Relaxed crystal structures

ZnReN3 (R3c), relaxed in r2SCAN:
{"group": "R3c", "cell": {"a": 5.171, "c": 14.155}, "sites": [["Zn", "6a", 0, 0, 0.28], ["Re", "6a", 0, 0, 0.0091], ["N", "18b", 0.0366, 0.3303, 0.0634]]}

ZnReO3 (R32), relaxed in r2SCAN:
{"group": "R32", "cell": {"a": 5.292, "c": 13.253}, "sites": [["Re", "6c", 0, 0, 0.0944], ["Zn", "6c", 0, 0, 0.3917], ["O", "9d", 0.3103, 0, 0], ["O", "9e", 0.6693, 0, 0.5]]}

ZnGeO3 (Pca21), relaxed in r2SCAN:
{"group": "Pca2_1", "cell": {"a": 5.154, "b": 5.007, "c": 14.535}, "sites": [["Zn", "4a", 0.7027, 0.2521, 0.019], ["Zn", "4a", 0.7679, 0.2577, 0.2651], ["Ge", "4a", 0.2409, 0.2487, 0.1338], ["Ge", "4a", 0.2255, 0.2489, 0.3832], ["O", "4a", 0.2843, 0.3668, 0.0069], ["O", "4a", 0.1775, 0.1328, 0.2552], ["O", "4a", 0.063, 0.5737, 0.1589], ["O", "4a", 0.0082, 0.5472, 0.3473], ["O", "4a", 0.4441, 0.9447, 0.0977], ["O", "4a", 0.4046, 0.934, 0.4065]]}

ZnGeO3 (P1), relaxed in r2SCAN:
{"group": "P1", "cell": {"a": 6.263, "b": 6.292, "c": 6.286, "alpha": 109.52, "beta": 109.46, "gamma": 109.38}, "sites": [["Zn", "1a", 0.075, 0.107, 0.028], ["Zn", "1a", 0.0302, 0.5245, 0.5424], ["Zn", "1a", 0.5486, 0.0548, 0.5258], ["Zn", "1a", 0.5082, 0.5564, 0.0607], ["Ge", "1a", 0.5177, 0.528, 0.5367], ["Ge", "1a", 0.5167, 0.0225, 1.023], ["Ge", "1a", 1.008, 0.5324, 0.0311], ["Ge", "1a", 0.0166, 1.0189, 0.5191], ["O", "1a", 0.4869, 0.3096, 0.2102], ["O", "1a", 0.1928, 0.4908, 0.3135], ["O", "1a", 0.3041, 0.2011, 0.5008], ["O", "1a", 0.4963, 0.7079, 0.8227], ["O", "1a", 0.8099, 0.5113, 0.7191], ["O", "1a", 0.7067, 0.8198, 0.5251], ["O", "1a", 0.1145, 0.3139, 0.8321], ["O", "1a", 0.8103, 0.1278, 0.3344], ["O", "1a", 0.3169, 0.8169, 0.1328], ["O", "1a", 0.896, 0.7134, 0.2181], ["O", "1a", 0.1907, 0.9157, 0.7412], ["O", "1a", 0.7247, 0.1985, 0.9185]]}

ZnTcO3 (R3c), relaxed in r2SCAN:
{"group": "R3c", "cell": {"a": 5.204, "c": 13.611}, "sites": [["Zn", "6a", 0, 0, 0.278], ["Tc", "6a", 0, 0, 0.0019], ["O", "18b", 0.0368, 0.3421, 0.0811]]}

ZnTcO3 (Pca21), relaxed in r2SCAN:
{"group": "Pca2_1", "cell": {"a": 5.306, "b": 5.217, "c": 15.165}, "sites": [["Zn", "4a", 0.7079, 0.2567, 0.019], ["Zn", "4a", 0.7596, 0.245, 0.2646], ["Tc", "4a", 0.2369, 0.2513, 0.135], ["Tc", "4a", 0.2162, 0.2518, 0.3843], ["O", "4a", 0.2862, 0.3792, 0.0104], ["O", "4a", 0.1463, 0.1239, 0.2587], ["O", "4a", 0.064, 0.5802, 0.1665], ["O", "4a", 0.0296, 0.5689, 0.3492], ["O", "4a", 0.4227, 0.9319, 0.0994], ["O", "4a", 0.3958, 0.9288, 0.4148]]}
